Relaxed structures from a DFT study of the aqueous equilibrium [Pt(H2O)4]²⁺ + NO3⁻ ⇌ [Pt(NO3)(H2O)3]⁺ + H2O; ligand, in any protonation state: nitrate

They can include metastable forms and fragments. Learned potentials proposed many of the starting structures.

A dissolved species (6 H, 1 N, 6 O and 1 Pt atoms, charge +1, singlet), relaxed in B3LYP-D4 in a continuum of water:
14
pbc="F F F"
Pt -0.248 -0.285 0.16
O -0.367 1.714 -0.078
N 0.286 2.443 -0.944
O 0.068 3.643 -0.91
O 1.072 1.916 -1.74
O -0.31 -2.289 0.576
O 1.113 -0.67 -1.303
O -1.679 0.051 1.59
H -1.316 0.493 2.381
H 0.391 -2.558 1.199
H 1.348 0.216 -1.681
H -0.197 -2.848 -0.217
H -2.095 -0.772 1.911
H 1.934 -1.055 -0.942

A dissolved species (6 H, 1 N, 6 O and 1 Pt atoms, charge +1, singlet), relaxed in B3LYP-D4 in a continuum of water:
14
pbc="F F F"
Pt 0.074 -0.177 0.367
O 1.132 0.989 -0.896
N 0.93 1.144 -2.178
O 1.689 1.907 -2.752
O 0.015 0.537 -2.745
O -0.835 -1.292 1.824
O 1.491 0.42 1.724
O -1.306 -0.86 -0.965
H -1.062 -0.44 -1.829
H -1.143 -2.16 1.498
H 1.409 -0.036 2.583
H -2.208 -0.559 -0.744
H -1.622 -0.848 2.192
H 1.438 1.375 1.921

A dissolved species (6 H, 1 N, 6 O and 1 Pt atoms, charge +1, singlet), relaxed in B3LYP-D4 in a continuum of water:
14
pbc="F F F"
Pt 0.112 0.063 -0.321
O -0.592 0.832 1.406
N -1.26 0.203 2.337
O -1.581 0.866 3.31
O -1.536 -0.995 2.209
O -0.572 -1.839 -0.075
O 0.894 -0.584 -2.1
O 0.753 1.984 -0.634
H -0.999 -1.848 0.819
H 0.158 -2.486 -0.053
H 0.338 -0.327 -2.86
H 1.783 -0.224 -2.281
H 0.904 2.184 -1.577
H 1.598 2.17 -0.181

A dissolved species (6 H, 1 N, 6 O and 1 Pt atoms, charge +1, singlet), relaxed in B3LYP-D4 in a continuum of water:
14
pbc="F F F"
Pt 0.289 0.111 -0.117
O -1.28 -1.118 -0.43
N -2.418 -1.123 0.211
O -2.641 -0.293 1.099
O -3.22 -1.981 -0.125
O 1.973 1.255 0.107
O 1.158 -1.026 -1.585
O -0.564 1.293 1.304
H 1.973 2.034 -0.48
H 2.791 0.763 -0.099
H 1.86 -1.61 -1.24
H 1.577 -0.482 -2.278
H -0.054 1.294 2.135
H -1.444 0.882 1.498

A dissolved species (6 H, 1 N, 6 O and 1 Pt atoms, charge +1, singlet), relaxed in B3LYP-D4 in a continuum of water:
14
pbc="F F F"
Pt -0.002 -0.259 -0.317
O 0.42 1.696 -0.057
N -0.009 2.471 0.904
O -0.754 2.023 1.783
O 0.367 3.631 0.867
O -1.081 -0.545 1.385
O -0.31 -2.227 -0.797
O 1.006 0 -2.083
H -0.635 -1.156 2.002
H -1.176 -2.566 -0.501
H 1.954 0.194 -1.95
H 0.361 -2.817 -0.404
H -1.114 0.342 1.825
H 0.972 -0.787 -2.658

A dissolved species (6 H, 1 N, 6 O and 1 Pt atoms, charge +1, singlet), relaxed in B3LYP-D4 in a continuum of water:
14
pbc="F F F"
Pt -0.125 -0.248 -0.293
O 0.685 1.595 -0.164
N 0.645 2.394 0.869
O 0.098 2.034 1.918
O 1.169 3.486 0.724
O -0.564 -0.496 1.679
O -0.913 -2.105 -0.654
O 0.22 -0.013 -2.301
H 0.034 -1.138 2.106
H -1.612 -2.348 -0.017
H 1.171 -0.01 -2.522
H -0.243 -2.812 -0.602
H -0.389 0.385 2.097
H -0.177 -0.724 -2.839

A dissolved species with 12 outer waters (30 H, 1 N, 18 O and 1 Pt atoms, charge +1, singlet), relaxed in B3LYP-D4 in a continuum of water:
50
pbc="F F F"
Pt -1.01 -0.446 0.039
O -2.37 0.514 1.216
N -3.084 -0.053 2.15
O -3.852 0.671 2.764
O -2.959 -1.263 2.376
O -1.956 -2.274 0.05
O 0.378 -1.293 -1.18
O -0.129 1.376 -0.097
H -2.462 -2.349 0.883
H -1.276 -3.026 0.024
H 0.091 -1.134 -2.139
H 1.313 -0.912 -1.067
H 0.024 1.581 -1.072
H 0.77 1.382 0.372
O 2.797 -0.422 -0.829
H 3.131 0.076 -1.591
H 2.695 0.245 -0.102
O -0.133 -2.178 2.956
H -1.062 -1.92 2.809
H 0.16 -2.491 2.084
O -0.621 -0.77 -3.511
H -0.266 -1.209 -4.322
H -1.516 -1.154 -3.336
O 2.968 3.81 1.695
H 2.077 4.177 1.933
H 3.241 4.297 0.902
O 0.372 -1.97 -5.764
H 0.799 -1.338 -6.363
H 1.061 -2.626 -5.571
O -0.724 2.219 3.082
H -1.209 1.892 2.307
H -0.058 1.516 3.263
O 0.471 4.593 2.45
H -0.044 4.975 1.723
H 0.021 3.734 2.66
O -0.017 -3.965 -0.267
H 0.51 -3.233 -0.645
H 0.464 -4.248 0.527
O 1.147 0.193 3.441
H 1.644 0.115 4.27
H 0.714 -0.687 3.295
O 0.062 1.788 -2.686
H -0.183 0.914 -3.072
H 0.954 1.973 -3.018
O 2.155 1.286 1.154
H 1.905 0.884 2.021
H 2.512 2.193 1.345
O -2.968 -1.953 -2.699
H -3.754 -1.386 -2.708
H -2.781 -2.104 -1.752
